Relaxed structures: F-43m GaSb(110) on R-3m RbTmS2(10-14)

4 cells of GaSb(110) on 3 of RbTmS2(10-14), with [1-10] along [20-2-1]; the film is strained by +2.9% and −2.2% in the plane and +0.5% along its normal. The learned potential PET-MAD placed the film on the substrate, for up to three pairs of terminations. DFT then relaxed up to 6 Å on each side of the interface, with the rest of the substrate held and the rest of the film rigid, and the same atoms of each slab alone.

The interface (44 Ga, 21 Rb, 42 S, 44 Sb and 21 Tm atoms), relaxed in r2SCAN+rVV10:
172
Lattice="0 8.8867 0 -11.9452 0 0 0 0 57.6" pbc="T T F"
Rb -11.94 6.9 7.134
Rb -7.958 6.9 7.134
Rb -3.977 6.9 7.134
S -9.953 0.661 7.191
S -5.971 0.661 7.191
S -1.99 0.661 7.191
Tm -7.963 2.396 7.638
Tm -3.982 2.396 7.638
Tm 0 2.396 7.638
S -9.954 4.309 7.625
S -5.973 4.309 7.625
S -1.991 4.309 7.625
S -7.964 2.485 10.286
S -3.982 2.485 10.286
S 0 2.485 10.286
Tm -9.955 4.403 10.392
Tm -5.973 4.403 10.392
Tm -1.992 4.403 10.392
Rb -9.952 8.766 10.385
Rb -5.971 8.766 10.385
Rb -1.989 8.766 10.385
S -7.964 6.242 10.602
S -3.982 6.242 10.602
S -0.001 6.242 10.602
S -9.954 4.356 13.178
S -5.973 4.356 13.178
S -1.991 4.356 13.178
Rb -7.963 1.751 13.41
Rb -3.982 1.751 13.41
Rb 0 1.751 13.41
Tm -7.963 6.194 13.41
Tm -3.982 6.194 13.41
Tm 0 6.194 13.41
S -9.954 8.032 13.642
S -5.973 8.032 13.642
S -1.991 8.032 13.642
S -7.963 6.14 16.129
S -3.982 6.14 16.129
S 0 6.14 16.129
Rb -9.954 3.535 16.36
Rb -5.973 3.535 16.36
Rb -1.991 3.535 16.36
Tm -9.954 7.978 16.36
Tm -5.973 7.978 16.36
Tm -1.991 7.978 16.36
S -7.963 0.929 16.592
S -3.982 0.929 16.592
S 0 0.929 16.592
S -9.954 7.924 19.08
S -5.973 7.924 19.08
S -1.991 7.924 19.08
Tm -7.963 0.875 19.311
Tm -3.982 0.875 19.311
Tm 0 0.875 19.311
Rb -7.963 5.319 19.311
Rb -3.982 5.319 19.311
Rb 0 5.319 19.311
S -9.954 2.713 19.543
S -5.973 2.713 19.543
S -1.991 2.713 19.543
S -7.95 0.846 22.036
S -3.96 0.845 22.039
S -0.017 0.845 22.022
Tm -9.949 2.636 22.238
Tm -5.961 2.646 22.287
Tm -1.985 2.699 22.291
Rb -1.964 7.137 22.314
Rb -9.918 7.153 22.251
S -7.931 4.517 22.422
S -0.002 4.525 22.492
Rb -6.023 7.192 22.452
S -3.979 4.574 22.636
S -9.9 2.569 24.902
S -5.998 2.613 24.986
S -1.95 2.65 25.004
Tm -8.03 4.449 25.012
Rb -0.019 0.016 25.149
Rb -3.873 0.029 25.21
Tm -11.805 4.433 25.172
Tm -3.973 4.346 25.325
S -9.913 6.237 25.291
S -6.096 6.187 25.799
Rb -8.057 0.06 26.045
S -1.867 6.115 26.136
Sb -11.093 4.049 28.273
Ga -6.091 6.258 28.305
Ga -0.704 6.262 28.303
Sb -11.037 8.471 28.332
Sb -4.792 3.945 28.387
Sb -4.83 8.602 28.429
Ga -6.204 1.843 29.029
Ga -0.327 1.812 28.98
Sb -8.022 6.295 30.349
Ga -9.633 4.172 30.497
Sb -8.251 1.86 30.619
Sb -2.142 6.313 30.571
Ga -9.637 8.426 30.561
Ga -3.584 4.1 30.713
Sb -2.19 1.843 30.779
Ga -3.632 8.501 30.755
Sb -11.072 4.107 32.747
Ga -6.69 6.286 32.696
Ga -6.644 1.864 32.771
Ga -0.556 1.859 32.84
Sb -5.179 4.089 32.797
Ga -0.641 6.297 32.761
Sb -11.08 8.491 32.782
Sb -5.21 8.505 32.831
Sb -8.131 1.856 34.945
Sb -2.158 1.856 34.945
Ga -9.603 4.078 34.945
Ga -3.631 4.078 34.945
Sb -8.131 6.299 34.945
Sb -2.158 6.299 34.945
Ga -9.603 8.521 34.945
Ga -3.631 8.521 34.945
Ga -6.617 1.856 37.115
Ga -0.644 1.856 37.115
Sb -11.117 4.077 37.115
Sb -5.145 4.077 37.115
Ga -6.617 6.3 37.115
Ga -0.644 6.3 37.115
Sb -11.117 8.521 37.115
Sb -5.145 8.521 37.115
Sb -8.131 1.856 39.285
Sb -2.158 1.856 39.285
Ga -9.603 4.078 39.285
Ga -3.631 4.078 39.285
Sb -8.131 6.299 39.285
Sb -2.158 6.299 39.285
Ga -9.603 8.521 39.285
Ga -3.631 8.521 39.285
Ga -6.617 1.856 41.456
Ga -0.644 1.856 41.456
Sb -11.117 4.077 41.456
Sb -5.145 4.077 41.456
Ga -6.617 6.3 41.456
Ga -0.644 6.3 41.456
Sb -11.117 8.521 41.456
Sb -5.145 8.521 41.456
Sb -8.131 1.856 43.626
Sb -2.158 1.856 43.626
Ga -9.603 4.078 43.626
Ga -3.631 4.078 43.626
Sb -8.131 6.299 43.626
Sb -2.158 6.299 43.626
Ga -9.603 8.521 43.626
Ga -3.631 8.521 43.626
Ga -6.602 1.863 45.781
Ga -0.63 1.863 45.781
Sb -11.094 4.084 45.815
Sb -5.122 4.084 45.815
Ga -6.602 6.306 45.781
Ga -0.63 6.306 45.781
Sb -11.094 8.528 45.815
Sb -5.122 8.528 45.815
Sb -8.146 1.869 47.933
Sb -2.173 1.869 47.933
Sb -8.146 6.312 47.933
Sb -2.173 6.312 47.933
Ga -9.629 4.092 48.057
Ga -3.656 4.092 48.057
Ga -9.629 8.535 48.057
Ga -3.656 8.535 48.057
Ga -6.166 1.863 49.65
Ga -0.193 1.863 49.65
Ga -6.166 6.306 49.65
Ga -0.193 6.306 49.65
Sb -10.894 4.085 50.404
Sb -4.921 4.085 50.404
Sb -10.894 8.528 50.404
Sb -4.921 8.528 50.404

The strained slab of F-43m GaSb(110) alone (44 Ga and 44 Sb atoms), relaxed in r2SCAN+rVV10:
88
Lattice="0 8.8867 0 -11.9452 0 0 0 0 35.84" pbc="T T F"
Sb -10.86 4.103 6.799
Sb -4.888 4.103 6.8
Sb -10.861 8.546 6.8
Sb -4.888 8.546 6.8
Ga -6.136 1.881 7.554
Ga -0.163 1.881 7.554
Ga -6.136 6.324 7.554
Ga -0.163 6.324 7.554
Ga -9.606 4.104 9.157
Ga -3.633 4.104 9.157
Ga -9.606 8.547 9.158
Ga -3.634 8.547 9.158
Sb -8.115 1.882 9.269
Sb -2.143 1.882 9.269
Sb -8.115 6.326 9.269
Sb -2.143 6.326 9.269
Ga -6.574 1.88 11.431
Ga -0.602 1.88 11.431
Sb -11.069 4.101 11.388
Sb -5.096 4.101 11.388
Ga -6.574 6.323 11.431
Ga -0.602 6.323 11.431
Sb -11.069 8.545 11.388
Sb -5.096 8.545 11.388
Sb -8.102 1.875 13.58
Sb -2.129 1.875 13.58
Ga -9.574 4.098 13.58
Ga -3.602 4.098 13.58
Sb -8.102 6.319 13.58
Sb -2.129 6.319 13.58
Ga -9.574 8.541 13.58
Ga -3.602 8.541 13.58
Ga -6.588 1.876 15.75
Ga -0.615 1.876 15.75
Sb -11.088 4.097 15.75
Sb -5.116 4.097 15.75
Ga -6.588 6.319 15.75
Ga -0.615 6.319 15.75
Sb -11.088 8.54 15.75
Sb -5.116 8.54 15.75
Sb -8.102 1.875 17.921
Sb -2.129 1.875 17.921
Ga -9.574 4.098 17.921
Ga -3.602 4.098 17.921
Sb -8.102 6.319 17.921
Sb -2.129 6.319 17.921
Ga -9.574 8.541 17.921
Ga -3.602 8.541 17.921
Ga -6.588 1.876 20.091
Ga -0.615 1.876 20.091
Sb -11.088 4.097 20.091
Sb -5.116 4.097 20.091
Ga -6.588 6.319 20.091
Ga -0.615 6.319 20.091
Sb -11.088 8.54 20.091
Sb -5.116 8.54 20.091
Sb -8.102 1.875 22.261
Sb -2.129 1.875 22.261
Ga -9.574 4.098 22.262
Ga -3.602 4.098 22.262
Sb -8.102 6.319 22.261
Sb -2.129 6.319 22.261
Ga -9.574 8.541 22.262
Ga -3.602 8.541 22.262
Ga -6.573 1.883 24.416
Ga -0.601 1.883 24.416
Ga -6.573 6.326 24.416
Ga -0.601 6.326 24.416
Sb -11.065 4.104 24.451
Sb -5.093 4.104 24.451
Sb -11.065 8.547 24.451
Sb -5.093 8.547 24.451
Sb -8.117 1.889 26.569
Sb -2.144 1.889 26.569
Sb -8.117 6.332 26.569
Sb -2.144 6.332 26.569
Ga -9.6 4.112 26.692
Ga -3.627 4.112 26.692
Ga -9.6 8.555 26.692
Ga -3.627 8.555 26.692
Ga -6.137 1.883 28.285
Ga -0.164 1.883 28.285
Ga -6.137 6.326 28.285
Ga -0.164 6.326 28.285
Sb -10.865 4.105 29.039
Sb -4.892 4.105 29.039
Sb -10.865 8.548 29.039
Sb -4.892 8.548 29.039
